Relaxed point defects in CuIn3P2S2 (P-4m2)

Each is one defect in a periodic cell, named by the atoms that it adds and removes. Nearby atoms may have rearranged, and its site needn't be the most stable one. Unless it was free, the lattice is the bulk crystal's, which may come from another functional.

One P vacancy (Cu8In24P15S16, charge +1), loosely relaxed in r2SCAN:
63
Lattice="-8.164 -8.164 0 8.164 -8.164 0 0 -8.164 11.2612" pbc="T T T"
Cu -4.095 -12.211 0.026
Cu 4.066 -12.226 0.041
Cu -4.1 -8.177 0.042
Cu -0.005 -8.155 0.02
Cu 4.07 -8.191 0.019
Cu -0.005 -4.081 0.018
S -2.018 -12.228 1.107
S 2.01 -12.233 1.116
S -6.153 -8.176 1.12
S 6.143 -8.181 1.11
S -2.037 -8.175 1.182
S 2.032 -8.18 1.172
S -2.036 -4.069 1.18
S 2.029 -4.065 1.175
In -1.596 -14.286 2.58
In 1.594 -14.286 2.592
In -2.014 -10.234 2.645
In 2.021 -10.232 2.649
In 6.145 -10.178 2.648
In 2.135 -6.124 2.647
In -6.139 -10.177 2.652
In -2.148 -6.121 2.66
P -3.849 -14.287 4.034
P 3.838 -14.289 4.047
P -4.076 -10.207 4.115
P 4.084 -10.205 4.117
P -0.002 -6.126 4.109
P 0 -18.165 4.189
P 0.001 -10.415 4.189
In -0.002 -20.344 5.62
In -4.051 -16.297 5.594
In 4.039 -16.305 5.604
In -4.05 -12.278 5.594
In 4.041 -12.273 5.604
In -0.002 -8.236 5.619
In -0.011 -15.964 5.691
In -0.011 -12.63 5.679
P -6.103 -12.258 7.11
P 6.101 -12.26 7.112
P -2.063 -8.156 7.11
P 2.062 -8.156 7.11
P -2.064 -16.289 7.172
P 2.042 -16.303 7.166
P -2.061 -12.292 7.167
P 2.04 -12.275 7.161
In -2.024 -18.377 8.598
In 2.055 -18.382 8.607
In -6.119 -14.289 8.624
In 6.135 -14.291 8.627
In -2.022 -10.205 8.594
In 2.054 -10.198 8.607
In -2.069 -14.287 8.705
In 2.073 -14.287 8.686
S 0.01 -22.45 10.104
S -4.068 -18.357 10.117
S 4.098 -18.378 10.114
S 0.01 -18.328 10.078
S 0.003 -14.283 10.138
S 4.117 -14.282 10.149
S 0.01 -10.236 10.079
S -4.114 -14.284 10.167
Cu -0.007 -20.358 11.196
Cu -0.007 -8.21 11.205

One P vacancy (Cu8In24P15S16, charge -1), relaxed in r2SCAN:
63
Lattice="-8.164 -8.164 0 8.164 -8.164 0 0 -8.164 11.2612" pbc="T T T"
Cu 4.089 -12.214 0.044
Cu -4.07 -8.185 0.038
Cu -0.001 -8.163 0.022
Cu 4.04 -8.18 0.034
Cu 0 -4.074 0.025
Cu 4.043 -4.066 0.026
S -2.06 -12.199 1.104
S 2.031 -12.212 1.118
S -6.132 -8.197 1.115
S 6.105 -8.212 1.103
S -2.035 -8.172 1.197
S 2.019 -8.172 1.207
S -2.035 -4.073 1.197
S 2.023 -4.072 1.203
In -1.49 -14.288 2.501
In 1.493 -14.288 2.535
In -6.153 -10.167 2.665
In -2.001 -10.243 2.656
In 2.006 -10.241 2.667
In 6.16 -10.167 2.658
In -2.153 -6.122 2.676
In 2.17 -6.12 2.686
P -3.778 -14.288 4.005
P 3.792 -14.289 4.001
P -4.075 -10.206 4.124
P 4.086 -10.206 4.125
P 0.004 -6.123 4.112
P 0.002 -18.104 4.218
P 0 -10.472 4.221
In -0.001 -20.319 5.592
In -4.021 -16.28 5.584
In 4.03 -16.28 5.582
In -4.022 -12.297 5.584
In 4.031 -12.297 5.582
In -0.001 -8.256 5.593
In 0.007 -15.82 5.683
In 0.007 -12.758 5.684
P -6.099 -12.258 7.084
P 6.103 -12.254 7.09
P -2.061 -8.157 7.09
P 2.066 -8.157 7.084
P -2.035 -16.307 7.168
P 2.046 -16.316 7.162
P -2.036 -12.268 7.167
P 2.048 -12.263 7.163
In -2.043 -18.381 8.61
In 2.051 -18.385 8.606
In -6.122 -14.29 8.611
In 6.127 -14.288 8.614
In -2.044 -10.195 8.61
In 2.054 -10.195 8.606
In -2.083 -14.287 8.691
In 2.086 -14.29 8.678
S 0.004 -22.45 10.09
S -4.076 -18.367 10.107
S 4.086 -18.367 10.106
S 0.008 -18.347 10.076
S 0.007 -14.283 10.125
S 4.118 -14.289 10.149
S 0.008 -10.227 10.073
S -4.118 -14.283 10.156
Cu -0.013 -20.381 11.254
Cu -0.013 -8.195 11.253

One P vacancy (Cu8In24P15S16, charge +1), loosely relaxed in HSE06:
63
Lattice="-8.164 -8.164 0 8.164 -8.164 0 0 -8.164 11.2612" pbc="T T T"
Cu -4.062 -12.211 0.005
Cu -0.004 -8.167 0.021
Cu 4.102 -8.201 0.007
Cu -0.005 -4.078 0.021
Cu 4.031 -12.248 0.056
Cu -4.135 -8.165 0.057
S -2.002 -12.266 1.208
S 1.985 -12.283 1.232
S -2.055 -8.176 1.196
S 2.051 -8.174 1.186
S -6.179 -8.127 1.233
S 6.163 -8.142 1.21
S -2.055 -4.071 1.198
S 2.051 -4.072 1.185
In -6.118 -10.2 2.639
In -2.048 -10.214 2.641
In 2.046 -10.21 2.638
In 6.116 -10.196 2.642
In -2.094 -6.124 2.636
In 2.091 -6.123 2.625
In -1.861 -14.286 2.679
In 1.803 -14.286 2.737
P 0.001 -18.305 4.126
P -3.981 -14.288 4.099
P 3.973 -14.286 4.096
P 0.001 -10.271 4.124
P -4.082 -10.202 4.131
P 4.081 -10.209 4.13
P 0.003 -6.123 4.101
In 0.001 -20.396 5.621
In 0.005 -16.262 5.638
In 4.077 -16.31 5.61
In -4.079 -12.257 5.608
In 0.005 -12.321 5.631
In 4.074 -12.263 5.612
In 0 -8.179 5.619
In 4.084 -8.154 5.608
P -2.039 -16.279 7.108
P 2.041 -16.301 7.115
P -2.037 -12.295 7.107
P 2.038 -12.274 7.115
P -6.113 -12.246 7.113
P 6.118 -12.246 7.111
P -2.045 -8.166 7.112
P 2.049 -8.165 7.113
In -2.024 -18.358 8.589
In 2.046 -18.37 8.608
In -6.12 -14.287 8.616
In 6.127 -14.288 8.614
In -2.022 -10.218 8.59
In 2.045 -10.206 8.607
In -2.047 -14.286 8.674
In 2.053 -14.287 8.657
S 0.004 -22.45 10.055
S 0.006 -18.357 10.054
S 4.095 -18.406 10.069
S -4.069 -18.335 10.068
S -4.095 -14.289 10.101
S 0.009 -14.287 10.099
S 4.1 -14.289 10.087
S 0.007 -10.215 10.056
Cu -0.004 -20.379 11.224
Cu -0.004 -8.191 11.227

One P vacancy (Cu8In24P15S16, charge -1), relaxed in HSE06:
63
Lattice="-8.164 -8.164 0 8.164 -8.164 0 0 -8.164 11.2612" pbc="T T T"
Cu 4.092 -12.219 0.041
Cu -4.069 -8.189 0.038
Cu 0 -8.166 0.026
Cu 4.044 -8.183 0.031
Cu -0.001 -4.077 0.026
Cu 4.045 -4.064 0.028
S -2.053 -12.196 1.14
S 6.11 -8.213 1.141
S 2.03 -12.205 1.156
S -6.134 -8.203 1.157
S -2.036 -8.174 1.241
S 2.024 -8.174 1.247
S -2.036 -4.072 1.241
S 2.023 -4.072 1.246
In -1.494 -14.286 2.495
In 1.494 -14.286 2.52
In -6.155 -10.17 2.686
In -2.004 -10.242 2.678
In 2.009 -10.239 2.688
In 6.16 -10.168 2.678
In -2.156 -6.123 2.69
In 2.168 -6.122 2.698
P -3.775 -14.287 4.018
P 3.785 -14.288 4.015
P -4.077 -10.205 4.136
P 4.088 -10.205 4.137
P 0.003 -6.122 4.128
P 0.001 -18.099 4.23
P 0.001 -10.477 4.231
In 0 -20.314 5.598
In -4.024 -16.282 5.587
In 4.028 -16.283 5.586
In -4.024 -12.293 5.587
In 4.028 -12.292 5.585
In -0.001 -8.26 5.596
In 0.007 -15.825 5.708
In 0.007 -12.752 5.71
P -6.098 -12.261 7.076
P 6.101 -12.257 7.079
P -2.062 -8.153 7.078
P 2.065 -8.15 7.075
P -2.043 -16.304 7.159
P 2.05 -16.311 7.159
P -2.044 -12.271 7.159
P 2.052 -12.266 7.16
In -2.044 -18.381 8.586
In 2.055 -18.386 8.585
In -6.124 -14.288 8.594
In 6.128 -14.288 8.594
In -2.044 -10.193 8.586
In 2.054 -10.19 8.584
In -2.083 -14.287 8.674
In 2.086 -14.289 8.666
S 0.008 -18.343 10.026
S 0.007 -10.23 10.026
S 0.004 -22.451 10.051
S -4.076 -18.369 10.059
S 4.089 -18.37 10.06
S -4.119 -14.288 10.111
S 0.005 -14.287 10.087
S 4.122 -14.287 10.108
Cu -0.01 -20.373 11.246
Cu -0.01 -8.202 11.248

One P vacancy (Cu8In24P15S16, atomic moments summing to 0.6 μB), relaxed in HSE06:
63
Lattice="-8.164 -8.164 0 8.164 -8.164 0 0 -8.164 11.2612" pbc="T T T"
Cu -4.095 -12.209 0.025
Cu -0.004 -8.163 0.035
Cu 4.069 -8.201 0.027
Cu -0.004 -4.081 0.035
Cu 4.062 -12.229 0.054
Cu -4.102 -8.182 0.056
S -2.024 -12.22 1.161
S 2.003 -12.234 1.178
S -6.16 -8.177 1.18
S -2.045 -8.178 1.235
S 2.036 -8.181 1.231
S 6.14 -8.19 1.164
S -2.045 -4.069 1.234
S 2.037 -4.066 1.23
In -1.62 -14.286 2.563
In 1.61 -14.287 2.598
In -6.152 -10.183 2.683
In -2.009 -10.231 2.679
In 2.011 -10.229 2.683
In 6.154 -10.18 2.679
In -2.133 -6.123 2.678
In 2.136 -6.123 2.672
P -3.845 -14.288 4.029
P 3.849 -14.287 4.033
P -4.079 -10.205 4.134
P 4.084 -10.206 4.135
P 0.004 -6.124 4.115
P 0 -18.16 4.215
P 0 -10.417 4.215
In -0.003 -20.347 5.599
In -4.05 -16.286 5.58
In 4.045 -16.288 5.585
In -4.049 -12.289 5.58
In 4.044 -12.287 5.585
In -0.002 -8.23 5.597
In 0.002 -15.956 5.675
In 0.002 -12.623 5.674
P -2.054 -16.282 7.142
P 2.052 -16.294 7.144
P -6.106 -12.251 7.083
P -2.053 -12.293 7.143
P 2.051 -12.281 7.144
P 6.105 -12.251 7.086
P -2.058 -8.16 7.085
P 2.057 -8.159 7.082
In -2.031 -18.373 8.581
In 2.048 -18.377 8.589
In -6.121 -14.287 8.597
In 6.127 -14.288 8.6
In -2.03 -10.202 8.581
In 2.048 -10.196 8.588
In -2.079 -14.288 8.698
In 2.084 -14.287 8.686
S 0.007 -18.336 10.034
S 0.008 -10.236 10.035
S 0.007 -22.451 10.05
S -4.073 -18.352 10.067
S 4.092 -18.387 10.067
S -4.123 -14.288 10.131
S 0.005 -14.287 10.104
S 4.126 -14.288 10.122
Cu -0.009 -20.362 11.214
Cu -0.009 -8.209 11.217
